Relaxed structures from a DFT study of Ta(NtBu)(NEt2)3 adsorbed on bare Co(0001)

They can include metastable forms and reference structures, such as a clean host or a free molecule. Learned potentials proposed many of the starting structures, and made any amorphous part.

A slab (C16Co112H39N4Ta, net moment 200.2 μB), relaxed in r2SCAN+rVV10 with the first 56 atoms held:
172
Lattice="13.0347 0 0 -6.5174 11.2884 0 0 0 30" pbc="T T F"
Co 3.724 0.537 5
Co 10.242 0.537 5
Co -0.466 1.344 5
Co 6.052 1.344 5
Co 1.862 2.15 5
Co 8.38 2.15 5
Co 4.19 2.957 5
Co 10.707 2.957 5
Co 0 3.763 5
Co 6.517 3.763 5
Co 2.328 4.569 5
Co 8.845 4.569 5
Co -1.862 5.375 5
Co 4.655 5.375 5
Co 0.466 6.182 5
Co 6.983 6.182 5
Co -3.724 6.988 5
Co 2.793 6.988 5
Co -1.397 7.794 5
Co 5.121 7.794 5
Co 0.931 8.601 5
Co 7.448 8.601 5
Co -3.259 9.407 5
Co 3.259 9.407 5
Co -0.931 10.213 5
Co 5.586 10.213 5
Co -5.121 11.02 5
Co 1.397 11.02 5
Co 5.121 0.269 7.001
Co 11.638 0.269 7.001
Co 0.931 1.075 7.001
Co 7.448 1.075 7.001
Co 3.259 1.881 7.001
Co 9.776 1.881 7.001
Co -0.931 2.688 7.001
Co 5.586 2.688 7.001
Co 1.397 3.494 7.001
Co 7.914 3.494 7.001
Co 3.724 4.3 7.001
Co 10.242 4.3 7.001
Co -0.466 5.107 7.001
Co 6.052 5.107 7.001
Co 1.862 5.913 7.001
Co 8.38 5.913 7.001
Co -2.328 6.719 7.001
Co 4.19 6.719 7.001
Co 0 7.526 7.001
Co 6.517 7.526 7.001
Co -4.19 8.332 7.001
Co 2.328 8.332 7.001
Co -1.862 9.138 7.001
Co 4.655 9.138 7.001
Co 0.466 9.945 7.001
Co 6.983 9.945 7.001
Co -3.724 10.751 7.001
Co 2.793 10.751 7.001
Co 1.858 2.157 9.047
Co 6.988 6.188 9.043
Co 2.787 6.995 9.025
Co 0.936 8.612 9.048
Co -5.125 11.019 9.046
Co 1.407 11.02 9.049
Co 10.241 0.541 9.056
Co 3.722 0.555 9.053
Co -0.471 1.34 9.053
Co 6.05 1.36 9.052
Co 8.387 2.157 9.053
Co 4.186 2.995 9.106
Co 10.714 2.965 9.059
Co 0.013 3.771 9.05
Co 6.528 3.768 9.057
Co 2.368 4.576 9.11
Co 8.856 4.578 9.06
Co -1.852 5.381 9.066
Co 4.655 5.357 9.074
Co 0.475 6.182 9.057
Co -3.717 6.993 9.061
Co -1.394 7.802 9.055
Co 5.13 7.817 9.063
Co 7.458 8.601 9.052
Co -3.256 9.415 9.06
Co 3.294 9.401 9.12
Co -0.931 10.223 9.056
Co 5.567 10.189 9.1
Co 4.197 6.72 10.937
Co 5.112 0.266 10.964
Co 11.645 0.254 10.978
Co 0.934 1.078 10.957
Co 7.455 1.078 10.957
Co 3.251 1.911 10.976
Co 9.784 1.893 10.975
Co -0.925 2.696 10.971
Co 5.593 2.692 10.99
Co 1.407 3.511 10.978
Co 7.928 3.502 10.974
Co 10.249 4.306 10.991
Co -0.453 5.11 10.985
Co 6.077 5.128 10.976
Co 1.876 5.925 11.003
Co 8.389 5.917 10.986
Co -2.331 6.722 10.985
Co -0.014 7.531 10.966
Co 6.508 7.518 10.985
Co -4.195 8.332 10.987
Co 2.307 8.301 10.971
Co -1.872 9.141 10.982
Co 0.461 9.947 10.967
Co 6.981 9.926 10.964
Co -3.728 10.753 10.974
Co 2.789 10.762 10.988
Co 4.611 9.074 11.349
Co 3.753 4.388 11.425
H 5.253 2.098 12.922
H 12.457 0.195 12.993
H 2.792 1.915 13.347
H 0.066 5.718 13.342
H 2.304 9.565 13.348
N 3.941 4.481 13.391
H 0.135 8.351 13.355
N 4.348 9.121 13.363
H 3.337 10.988 13.366
H 6.001 4.636 13.508
Ta 3.911 6.875 13.53
H 1.902 4.341 13.615
H 6.428 9.074 13.57
H 6.82 6.731 13.749
H 6.729 2.497 13.823
C 5.64 2.57 13.848
C 3.214 9.976 13.791
C 5.216 4.031 13.975
C 5.585 9.59 14.037
C 5.87 11.083 14.019
C 2.777 3.957 14.135
N 2.277 6.954 14.25
C 2.621 2.449 14.292
C 0.071 5.822 14.434
C 0.222 8.29 14.447
H -6.184 11.258 14.468
H 11.653 0.396 14.554
H 1.589 2.239 14.587
H 5.275 1.935 14.654
H -0.957 6.003 14.755
C 6.644 6.787 14.835
H 0.735 9.182 14.799
H 0.403 4.883 14.875
C 0.955 7.006 14.853
H -0.79 8.289 14.86
H 3.277 2.023 15.05
H 5.201 4.29 15.04
H 2.774 4.408 15.14
N 5.191 6.734 15.068
H 7.027 7.769 15.136
H 5.553 9.266 15.082
H 8.555 5.93 15.229
H 7.28 4.72 15.267
C 3.029 10.099 15.298
C 7.521 5.747 15.531
H 2.132 10.687 15.507
H 2.91 9.113 15.746
H 3.865 10.601 15.785
C 1.091 6.963 16.384
H 3.737 6.512 16.521
C 4.822 6.584 16.473
H 7.474 5.841 16.617
H 1.568 6.033 16.698
H 0.1 7.006 16.842
H 1.676 7.803 16.76
H 5.216 5.632 16.858
H 4.852 8.664 17.098
C 5.297 7.711 17.386
H 6.382 7.823 17.369
H 5.003 7.498 18.416

A slab (C16Co112H39N4Ta, net moment 200.3 μB), relaxed in r2SCAN+rVV10 with the first 56 atoms held:
172
Lattice="13.0347 0 0 -6.5174 11.2884 0 0 0 30" pbc="T T F"
Co 3.724 0.537 5
Co 10.242 0.537 5
Co -0.466 1.344 5
Co 6.052 1.344 5
Co 1.862 2.15 5
Co 8.38 2.15 5
Co 4.19 2.957 5
Co 10.707 2.957 5
Co 0 3.763 5
Co 6.517 3.763 5
Co 2.328 4.569 5
Co 8.845 4.569 5
Co -1.862 5.375 5
Co 4.655 5.375 5
Co 0.466 6.182 5
Co 6.983 6.182 5
Co -3.724 6.988 5
Co 2.793 6.988 5
Co -1.397 7.794 5
Co 5.121 7.794 5
Co 0.931 8.601 5
Co 7.448 8.601 5
Co -3.259 9.407 5
Co 3.259 9.407 5
Co -0.931 10.213 5
Co 5.586 10.213 5
Co -5.121 11.02 5
Co 1.397 11.02 5
Co 5.121 0.269 7.001
Co 11.638 0.269 7.001
Co 0.931 1.075 7.001
Co 7.448 1.075 7.001
Co 3.259 1.881 7.001
Co 9.776 1.881 7.001
Co -0.931 2.688 7.001
Co 5.586 2.688 7.001
Co 1.397 3.494 7.001
Co 7.914 3.494 7.001
Co 3.724 4.3 7.001
Co 10.242 4.3 7.001
Co -0.466 5.107 7.001
Co 6.052 5.107 7.001
Co 1.862 5.913 7.001
Co 8.38 5.913 7.001
Co -2.328 6.719 7.001
Co 4.19 6.719 7.001
Co 0 7.526 7.001
Co 6.517 7.526 7.001
Co -4.19 8.332 7.001
Co 2.328 8.332 7.001
Co -1.862 9.138 7.001
Co 4.655 9.138 7.001
Co 0.466 9.945 7.001
Co 6.983 9.945 7.001
Co -3.724 10.751 7.001
Co 2.793 10.751 7.001
Co 3.72 0.548 9.039
Co 6.057 1.353 9.042
Co 8.389 2.164 9.038
Co 6.524 3.764 9.045
Co -1.857 5.354 8.997
Co 4.673 5.381 9.05
Co 5.158 7.799 9.046
Co -0.931 10.219 9.044
Co 1.4 11.009 9.049
Co 10.246 0.533 9.052
Co -0.468 1.351 9.055
Co 1.862 2.167 9.059
Co 4.188 2.969 9.051
Co 10.707 2.957 9.051
Co 0.009 3.77 9.059
Co 2.327 4.585 9.052
Co 8.848 4.623 9.115
Co 0.451 6.211 9.093
Co 7.022 6.177 9.089
Co -3.757 7.031 9.132
Co 2.806 6.996 9.052
Co -1.37 7.79 9.052
Co 0.919 8.579 9.128
Co 7.491 8.624 9.108
Co -3.274 9.403 9.062
Co 3.261 9.402 9.059
Co 5.597 10.215 9.054
Co -5.129 11.039 9.056
Co 5.108 0.293 10.938
Co 7.453 1.077 10.947
Co -2.296 6.626 10.91
Co 4.211 6.726 10.95
Co -1.902 9.133 10.924
Co 11.635 0.27 10.981
Co 0.926 1.097 10.975
Co 3.251 1.906 10.973
Co 9.78 1.865 10.958
Co -0.919 2.675 10.979
Co 5.565 2.694 10.957
Co 1.395 3.512 10.991
Co 7.902 3.483 10.959
Co 3.717 4.316 10.975
Co 10.277 4.267 10.978
Co -0.451 5.106 10.988
Co 6.067 5.116 10.975
Co 1.844 5.922 10.968
Co 6.596 7.523 10.968
Co 2.333 8.322 11
Co 4.676 9.134 10.964
Co 0.458 9.968 10.983
Co 6.985 9.958 11.009
Co 2.803 10.747 10.973
Co -3.736 10.778 10.959
Co -0.074 7.56 11.329
Co 8.444 5.892 11.385
Co -4.122 8.368 11.454
H 7.335 3.161 13.006
H 2.61 7.882 13.009
H 9.852 3.895 13.097
H -1.211 9.913 13.144
H 0.557 9.956 13.107
H -5.827 10.299 13.147
H -3.555 11.241 13.108
H 5.901 6.54 13.193
Ta -2.386 6.986 13.267
N -0.329 8.025 13.329
N 8.726 5.641 13.397
N -3.524 8.539 13.372
H -0.245 4.688 13.568
C -0.32 9.475 13.601
H 6.01 4.86 13.719
H 0.87 6.362 13.723
C 9.08 4.263 13.792
C 7.98 3.223 13.901
H 6.837 8.753 13.935
H 8.433 2.237 14.035
C 6.23 5.887 14.013
C 2.151 8.022 14.005
C 0.774 7.382 14.087
C 7.376 9.692 14.051
H 11.316 2.843 14.209
H 2.186 9.085 14.239
C -3.517 10.895 14.152
C 7.697 6.137 14.339
C -4.152 9.51 14.299
H 7.828 7.207 14.434
H -2.479 10.913 14.474
C -0.624 4.7 14.599
H 2.443 0.339 14.742
H 7.317 3.413 14.749
N -1.641 5.748 14.693
H 2.821 7.5 14.695
H 9.57 4.302 14.767
H -0.139 2.649 14.948
C -1.038 3.27 14.946
H 5.609 6.13 14.882
H 6.93 10.252 14.878
H 0.482 7.312 15.14
C -0.273 9.889 15.069
H -0.312 10.979 15.131
H 0.237 4.959 15.231
H 7.916 5.702 15.326
H -1.125 9.489 15.617
H 0.636 9.561 15.572
C -3.966 9.071 15.763
H -1.495 3.19 15.935
C -2.19 5.931 16.03
H -3.061 6.591 15.954
H -4.573 8.201 16.01
H -2.922 8.835 15.971
H -2.585 4.982 16.423
H -4.265 9.883 16.43
H -0.904 7.516 16.789
C -1.232 6.513 17.068
H -0.346 5.888 17.191
H -1.73 6.577 18.039

A slab (C16Co112H39N4Ta, net moment 199.9 μB), relaxed in r2SCAN+rVV10 with the first 56 atoms held:
172
Lattice="13.0347 0 0 -6.5174 11.2884 0 0 0 30" pbc="T T F"
Co 3.724 0.537 5
Co 10.242 0.537 5
Co -0.466 1.344 5
Co 6.052 1.344 5
Co 1.862 2.15 5
Co 8.38 2.15 5
Co 4.19 2.957 5
Co 10.707 2.957 5
Co 0 3.763 5
Co 6.517 3.763 5
Co 2.328 4.569 5
Co 8.845 4.569 5
Co -1.862 5.375 5
Co 4.655 5.375 5
Co 0.466 6.182 5
Co 6.983 6.182 5
Co -3.724 6.988 5
Co 2.793 6.988 5
Co -1.397 7.794 5
Co 5.121 7.794 5
Co 0.931 8.601 5
Co 7.448 8.601 5
Co -3.259 9.407 5
Co 3.259 9.407 5
Co -0.931 10.213 5
Co 5.586 10.213 5
Co -5.121 11.02 5
Co 1.397 11.02 5
Co 5.121 0.269 7.001
Co 11.638 0.269 7.001
Co 0.931 1.075 7.001
Co 7.448 1.075 7.001
Co 3.259 1.881 7.001
Co 9.776 1.881 7.001
Co -0.931 2.688 7.001
Co 5.586 2.688 7.001
Co 1.397 3.494 7.001
Co 7.914 3.494 7.001
Co 3.724 4.3 7.001
Co 10.242 4.3 7.001
Co -0.466 5.107 7.001
Co 6.052 5.107 7.001
Co 1.862 5.913 7.001
Co 8.38 5.913 7.001
Co -2.328 6.719 7.001
Co 4.19 6.719 7.001
Co 0 7.526 7.001
Co 6.517 7.526 7.001
Co -4.19 8.332 7.001
Co 2.328 8.332 7.001
Co -1.862 9.138 7.001
Co 4.655 9.138 7.001
Co 0.466 9.945 7.001
Co 6.983 9.945 7.001
Co -3.724 10.751 7.001
Co 2.793 10.751 7.001
Co 3.733 0.546 9.062
Co 10.246 0.545 9.059
Co -0.454 1.352 9.067
Co 6.059 1.351 9.064
Co 1.869 2.154 9.07
Co 8.386 2.156 9.065
Co 4.196 2.963 9.064
Co 10.713 2.962 9.061
Co 0.007 3.772 9.058
Co 6.524 3.769 9.062
Co 2.335 4.578 9.061
Co 8.851 4.574 9.057
Co -1.855 5.382 9.059
Co 4.66 5.382 9.062
Co 0.473 6.191 9.064
Co 6.986 6.192 9.067
Co -3.716 6.997 9.065
Co 2.799 6.997 9.063
Co -1.387 7.802 9.06
Co 5.131 7.801 9.066
Co 0.939 8.609 9.066
Co 7.457 8.605 9.077
Co -3.255 9.411 9.064
Co 3.264 9.415 9.063
Co -0.923 10.221 9.061
Co 5.594 10.219 9.055
Co -5.116 11.033 9.068
Co 1.403 11.027 9.065
Co 5.127 0.273 10.987
Co 11.633 0.272 10.969
Co 0.932 1.091 11.017
Co 7.45 1.079 10.992
Co 3.269 1.89 10.99
Co 9.778 1.885 10.989
Co -0.936 2.7 10.979
Co 5.592 2.69 10.99
Co 1.402 3.51 10.977
Co 7.918 3.492 10.989
Co 3.728 4.306 10.989
Co 10.244 4.305 10.986
Co -0.458 5.113 10.985
Co 6.053 5.101 10.982
Co 1.865 5.92 10.993
Co 8.387 5.902 10.973
Co -2.313 6.715 10.978
Co 4.184 6.722 10.983
Co 0.007 7.532 10.992
Co 6.515 7.524 11.014
Co -4.175 8.328 11.008
Co 2.332 8.337 10.994
Co -1.846 9.144 10.981
Co 4.652 9.147 10.979
Co 0.473 9.949 10.992
Co 6.985 9.956 10.978
Co -3.715 10.757 10.978
Co 2.792 10.757 10.99
H 6.571 7.58 12.943
H -4.096 8.066 13.017
H 0.983 1.437 13.145
H -0.978 2.946 13.618
H 12.586 0.6 13.714
H 9.217 0.06 13.77
H 4.841 10.107 13.842
H -3.437 10.332 13.841
H 2.703 2.699 13.957
H 3.623 1.203 14.12
C 0.337 1.29 14.054
H 7.813 5.776 14.084
C 6.61 7.598 14.083
C -4.131 8.31 14.125
H -2.149 9.146 14.098
H 6.077 5.523 14.214
C -0.293 2.628 14.413
H 5.6 7.886 14.382
C -3.159 9.434 14.4
H 0.456 3.413 14.529
C 6.898 6.172 14.529
N 7.546 8.611 14.48
H -3.783 7.379 14.594
H 3.57 9.21 14.621
C 9.822 0.064 14.683
H 10.422 0.975 14.686
C 3.155 2.016 14.682
C 4.188 10.114 14.732
N 1.094 0.658 15.108
H 3.945 2.568 15.196
H -0.86 2.545 15.343
H 9.138 0.101 15.533
H -3.139 9.683 15.467
H 6.988 6.123 15.617
C 2.144 1.488 15.695
Ta 6.964 10.148 15.703
N 5.011 10.003 15.938
H 1.697 2.338 16.231
H 2.654 0.883 16.445
H 3.659 7.651 16.365
C 4.273 9.593 17.132
H 3.275 10.046 17.124
C 4.153 8.077 17.241
H 5.147 7.631 17.323
N -5.373 9.879 17.313
H -3.453 8.002 17.361
H 8.066 7.32 17.967
H 4.796 9.983 18.006
H -2.806 10.376 17.956
H 3.573 7.795 18.122
C -4.143 7.993 18.208
C -4.676 9.406 18.475
C -3.511 10.35 18.79
H 2.637 0.074 18.96
H -3.616 7.601 19.081
H 6.555 8.7 19.447
C 7.386 9.374 19.66
H -2.974 10.019 19.683
H 6.983 10.372 19.843
H -5.145 9.029 20.566

A slab (C16Co112H39N4Ta, net moment 200.2 μB), relaxed in r2SCAN+rVV10 with the first 56 atoms held:
172
Lattice="13.0347 0 0 -6.5174 11.2884 0 0 0 30" pbc="T T F"
Co 3.724 0.537 5
Co 10.242 0.537 5
Co -0.466 1.344 5
Co 6.052 1.344 5
Co 1.862 2.15 5
Co 8.38 2.15 5
Co 4.19 2.957 5
Co 10.707 2.957 5
Co 0 3.763 5
Co 6.517 3.763 5
Co 2.328 4.569 5
Co 8.845 4.569 5
Co -1.862 5.375 5
Co 4.655 5.375 5
Co 0.466 6.182 5
Co 6.983 6.182 5
Co -3.724 6.988 5
Co 2.793 6.988 5
Co -1.397 7.794 5
Co 5.121 7.794 5
Co 0.931 8.601 5
Co 7.448 8.601 5
Co -3.259 9.407 5
Co 3.259 9.407 5
Co -0.931 10.213 5
Co 5.586 10.213 5
Co -5.121 11.02 5
Co 1.397 11.02 5
Co 5.121 0.269 7.001
Co 11.638 0.269 7.001
Co 0.931 1.075 7.001
Co 7.448 1.075 7.001
Co 3.259 1.881 7.001
Co 9.776 1.881 7.001
Co -0.931 2.688 7.001
Co 5.586 2.688 7.001
Co 1.397 3.494 7.001
Co 7.914 3.494 7.001
Co 3.724 4.3 7.001
Co 10.242 4.3 7.001
Co -0.466 5.107 7.001
Co 6.052 5.107 7.001
Co 1.862 5.913 7.001
Co 8.38 5.913 7.001
Co -2.328 6.719 7.001
Co 4.19 6.719 7.001
Co 0 7.526 7.001
Co 6.517 7.526 7.001
Co -4.19 8.332 7.001
Co 2.328 8.332 7.001
Co -1.862 9.138 7.001
Co 4.655 9.138 7.001
Co 0.466 9.945 7.001
Co 6.983 9.945 7.001
Co -3.724 10.751 7.001
Co 2.793 10.751 7.001
Co 4.21 2.972 9.017
Co 0.472 6.196 9.047
Co -1.393 7.814 9.048
Co -5.112 11.026 9.044
Co 1.404 11.033 9.047
Co 3.742 0.528 9.074
Co 10.248 0.544 9.05
Co -0.459 1.347 9.056
Co 6.033 1.327 9.119
Co 1.856 2.17 9.069
Co 8.376 2.156 9.051
Co 10.726 2.968 9.053
Co 0.042 3.763 9.116
Co 6.528 3.767 9.053
Co 2.32 4.544 9.097
Co 8.857 4.577 9.063
Co -1.845 5.38 9.057
Co 4.659 5.384 9.057
Co 6.993 6.185 9.06
Co -3.717 6.992 9.062
Co 2.798 6.987 9.051
Co 5.125 7.794 9.063
Co 0.931 8.621 9.051
Co 7.452 8.601 9.058
Co -3.26 9.412 9.056
Co 3.265 9.408 9.053
Co 5.589 10.214 9.052
Co -0.942 10.255 9.099
Co 3.275 1.906 10.934
Co 11.635 0.263 10.965
Co 0.95 1.055 10.971
Co 7.457 1.078 10.988
Co 9.784 1.891 10.96
Co -0.929 2.68 10.986
Co 5.582 2.721 10.981
Co 7.918 3.504 10.975
Co 3.735 4.296 10.985
Co 10.249 4.312 10.982
Co -0.446 5.114 10.977
Co 6.06 5.119 10.983
Co 1.876 5.903 10.96
Co 8.385 5.917 10.993
Co -2.328 6.731 10.974
Co 4.188 6.71 10.991
Co 0.001 7.541 10.958
Co 6.515 7.521 10.983
Co -4.188 8.342 10.982
Co 2.331 8.33 10.974
Co 4.652 9.129 10.981
Co -1.872 9.163 10.974
Co 6.971 9.935 10.963
Co 0.448 9.958 10.971
Co 2.8 10.74 10.959
Co -3.729 10.78 10.999
Co 5.085 0.346 11.423
Co 1.438 3.438 11.355
H 7.802 0.467 12.934
H 0.058 5.841 13.011
H -4.542 9.166 13.284
H 6.281 10.602 13.333
N 5.076 0.555 13.389
H -0.162 1.799 13.366
N 1.295 3.299 13.367
H -0.822 3.427 13.429
H 0.152 9.527 13.354
Ta 3.003 1.764 13.514
H 6.011 2.394 13.53
H 2.422 5.052 13.545
H -2.389 10.029 13.59
C -0.019 2.782 13.822
H 4.639 4.187 13.754
C 7.585 1.01 13.875
H 8.214 1.903 13.889
C 6.116 1.406 13.991
C 1.551 4.603 14.029
C 0.421 5.62 14.03
C -1.611 10.572 14.123
N 2.083 0.399 14.21
C -0.409 9.649 14.291
H 0.8 6.568 14.421
C -4.619 9.214 14.377
C 6.39 10.633 14.425
H -0.442 5.324 14.625
H -0.773 8.656 14.57
H 7.924 0.343 14.667
H 7.726 8.429 14.695
H 12.42 0.245 14.791
C 4.493 4.058 14.838
H -3.641 9.001 14.807
H 5.866 9.767 14.834
C -5.163 10.583 14.813
H 5.877 1.52 15.055
N 3.782 2.788 15.058
H 1.83 4.412 15.071
H 3.853 4.895 15.14
H 0.283 9.979 15.064
H -2.01 10.799 15.125
C -0.178 2.67 15.332
H 6.591 3.531 15.268
H 6.211 5.247 15.258
C 5.834 4.262 15.542
H -1.14 2.208 15.564
H 0.615 2.052 15.752
H -0.159 3.641 15.827
C -5.038 10.661 16.344
H 3.195 1.428 16.5
C 3.711 2.386 16.459
H 5.727 4.251 16.628
H -3.992 10.586 16.646
H 1.066 0.303 16.734
H 4.726 2.211 16.846
H -5.583 9.83 16.798
H 1.964 3.516 17.088
C 3.006 3.379 17.38
H 3.491 4.357 17.377
H 3.024 3.005 18.406

The free adsorbate (C16H39N4Ta), relaxed in r2SCAN+rVV10:
60
C16H39N4Ta
Ta 0.182 0.095 0.073
C -0.444 -3.722 1.046
C -1.437 -2.573 0.833
C -2.405 -2.929 -0.303
C -2.23 -2.341 2.125
N -0.718 -1.381 0.488
H 0.12 -3.912 0.131
H -0.965 -4.64 1.329
H 0.262 -3.463 1.837
H -2.952 -3.847 -0.075
H -1.856 -3.073 -1.235
H -3.126 -2.123 -0.449
H -2.908 -1.493 2.005
H -1.552 -2.125 2.951
H -2.819 -3.224 2.383
C 1.692 -2.611 -2.129
C 2.405 -1.741 -1.099
N 1.824 -0.411 -0.942
C 2.498 0.655 -1.668
C 2.482 0.519 -3.187
H 1.749 -2.185 -3.13
H 0.638 -2.7 -1.86
H 2.127 -3.614 -2.155
H 3.467 -1.638 -1.363
H 2.375 -2.253 -0.132
H 3.54 0.744 -1.32
H 2.018 1.609 -1.406
H 1.457 0.416 -3.548
H 3.049 -0.355 -3.51
H 2.933 1.398 -3.653
C -0.413 3.19 -2.481
C -0.759 2.686 -1.083
N -1.03 1.254 -1.017
C -2.334 0.869 -1.548
C -3.465 1.054 -0.542
H -0.213 4.264 -2.465
H -1.231 3.017 -3.181
H 0.47 2.679 -2.868
H -1.613 3.255 -0.687
H 0.074 2.919 -0.406
H -2.551 1.444 -2.458
H -2.288 -0.179 -1.85
H -3.539 2.091 -0.208
H -4.427 0.774 -0.978
H -3.284 0.426 0.333
C -1.008 1.972 3.295
C 0.052 0.898 3.07
N 0.695 1.016 1.767
C 1.833 1.929 1.753
C 3.123 1.286 2.254
H -1.456 1.88 4.288
H -1.798 1.877 2.548
H -0.583 2.974 3.21
H -0.411 -0.087 3.14
H 0.807 0.95 3.866
H 2.002 2.294 0.732
H 1.601 2.825 2.346
H 3.947 2.003 2.248
H 3.007 0.913 3.273
H 3.386 0.442 1.613

A slab (C16Co112H39N4Ta, net moment 185.8 μB), relaxed in rev-vdW-DF2 with the first 56 atoms held:
172
Lattice="13.0856 0 0 -6.5428 11.3324 0 0 0 30.117" pbc="T T F"
Co 3.738 0.539 5.019
Co 10.282 0.539 5.019
Co -0.468 1.349 5.019
Co 6.076 1.349 5.019
Co 1.869 2.158 5.019
Co 8.413 2.158 5.019
Co 4.206 2.969 5.019
Co 10.749 2.969 5.019
Co 0 3.778 5.019
Co 6.542 3.778 5.019
Co 2.337 4.587 5.019
Co 8.879 4.587 5.019
Co -1.869 5.396 5.019
Co 4.673 5.396 5.019
Co 0.468 6.206 5.019
Co 7.01 6.206 5.019
Co -3.739 7.015 5.019
Co 2.804 7.015 5.019
Co -1.402 7.824 5.019
Co 5.141 7.824 5.019
Co 0.935 8.634 5.019
Co 7.477 8.634 5.019
Co -3.272 9.444 5.019
Co 3.272 9.444 5.019
Co -0.935 10.253 5.019
Co 5.608 10.253 5.019
Co -5.141 11.063 5.019
Co 1.402 11.063 5.019
Co 5.141 0.27 7.028
Co 11.683 0.27 7.028
Co 0.935 1.079 7.028
Co 7.477 1.079 7.028
Co 3.272 1.888 7.028
Co 9.814 1.888 7.028
Co -0.935 2.698 7.028
Co 5.608 2.698 7.028
Co 1.402 3.508 7.028
Co 7.945 3.508 7.028
Co 3.738 4.317 7.028
Co 10.282 4.317 7.028
Co -0.468 5.127 7.028
Co 6.076 5.127 7.028
Co 1.869 5.936 7.028
Co 8.413 5.936 7.028
Co -2.337 6.745 7.028
Co 4.206 6.745 7.028
Co 0 7.555 7.028
Co 6.542 7.555 7.028
Co -4.206 8.364 7.028
Co 2.337 8.364 7.028
Co -1.869 9.174 7.028
Co 4.673 9.174 7.028
Co 0.468 9.984 7.028
Co 7.01 9.984 7.028
Co -3.739 10.793 7.028
Co 2.804 10.793 7.028
Co 4.226 2.979 9.04
Co 3.762 0.528 9.085
Co 10.289 0.54 9.062
Co -0.46 1.349 9.067
Co 6.062 1.331 9.114
Co 1.865 2.173 9.081
Co 8.412 2.162 9.063
Co 10.762 2.974 9.068
Co 0.037 3.771 9.115
Co 6.554 3.778 9.068
Co 2.33 4.558 9.104
Co 8.89 4.591 9.075
Co -1.856 5.395 9.071
Co 4.675 5.399 9.072
Co 0.477 6.208 9.06
Co 7.017 6.204 9.073
Co -3.732 7.016 9.075
Co 2.812 7.012 9.067
Co -1.398 7.834 9.062
Co 5.147 7.822 9.074
Co 0.936 8.642 9.064
Co 7.483 8.631 9.07
Co -3.27 9.447 9.072
Co 3.278 9.44 9.068
Co 5.613 10.249 9.065
Co -0.942 10.286 9.106
Co -5.129 11.064 9.063
Co 1.407 11.065 9.063
Co 11.682 0.262 10.994
Co 0.953 1.052 11.002
Co 7.497 1.081 11.002
Co 3.294 1.914 10.958
Co 9.823 1.895 10.993
Co -0.942 2.692 11.01
Co 5.611 2.73 11.007
Co 7.955 3.522 11.004
Co 3.755 4.312 11.019
Co 10.286 4.325 11.014
Co -0.452 5.135 11.001
Co 6.084 5.137 11.019
Co 1.889 5.932 10.988
Co 8.419 5.94 11.024
Co 4.211 6.742 11.021
Co -2.334 6.752 11.009
Co 0.003 7.564 10.986
Co 6.545 7.55 11.015
Co -4.204 8.366 11.012
Co 2.341 8.361 11.009
Co -1.873 9.18 11
Co 4.675 9.164 11.013
Co 0.462 9.985 11.001
Co 7.005 9.976 10.997
Co -3.742 10.811 11.032
Co 2.821 10.781 10.992
Co 5.114 0.327 11.342
Co 1.428 3.446 11.314
H 7.856 0.486 12.923
H 0.002 5.826 13.008
N 5.079 0.541 13.345
H -0.143 1.719 13.324
N 1.283 3.263 13.338
H -4.513 9.111 13.339
H 0.192 9.566 13.309
H -0.851 3.344 13.363
H 6.34 10.508 13.353
Ta 3.007 1.724 13.502
H 6.01 2.397 13.466
H 2.375 5.049 13.533
H -2.378 10.03 13.548
H 4.603 4.188 13.724
C -0.03 2.716 13.778
C 7.597 1.027 13.867
C 6.118 1.407 13.946
H 8.219 1.935 13.904
C 1.507 4.572 14.016
C 0.355 5.571 14.032
C -1.599 10.59 14.08
N 2.102 0.342 14.22
C -0.382 9.68 14.25
C -4.579 9.191 14.44
H 0.715 6.517 14.466
H -0.738 8.673 14.522
C 6.447 10.574 14.452
H -0.521 5.24 14.606
H 7.924 0.356 14.673
H 12.476 0.147 14.793
C 4.473 4.059 14.818
H 7.833 8.394 14.791
C -5.152 10.564 14.847
H -3.585 9.01 14.868
H 5.935 9.702 14.887
H 5.861 1.533 15.012
N 3.782 2.772 15.047
H 0.307 10.015 15.035
H 1.793 4.37 15.062
H 3.816 4.891 15.129
H -1.998 10.815 15.091
H 6.595 3.565 15.222
H 6.183 5.286 15.21
C -0.222 2.606 15.29
H -1.191 2.125 15.497
C 5.823 4.289 15.506
H 0.573 1.994 15.735
H -0.232 3.583 15.791
C -5.032 10.677 16.382
H 3.243 1.386 16.5
C 3.73 2.368 16.455
H 5.733 4.282 16.602
H -3.978 10.62 16.691
H 1.082 0.285 16.755
H 4.76 2.222 16.839
H -5.572 9.843 16.857
H 1.945 3.451 17.097
C 2.999 3.34 17.386
H 3.461 4.338 17.39
H 3.03 2.956 18.417
